Relaxed crystal structures

Zr10Au3Al3 (Fmm2), relaxed in LDA:
{"group": "Fmm2", "cell": {"a": 5.293, "b": 15.157, "c": 15.48}, "sites": [["Zr", "8d", 0.2519, 0, 0], ["Zr", "8c", 0, 0.0999, 0.1804], ["Zr", "8c", 0, 0.0988, 0.8214], ["Zr", "8c", 0, 0.3199, 0.1003], ["Zr", "8c", 0, 0.3178, 0.8978], ["Al", "8b", 0.25, 0.25, 0.2493], ["Au", "8c", 0, 0.1655, 0.0001], ["Au", "4a", 0, 0, 0.3361], ["Al", "4a", 0, 0, 0.6629]]}
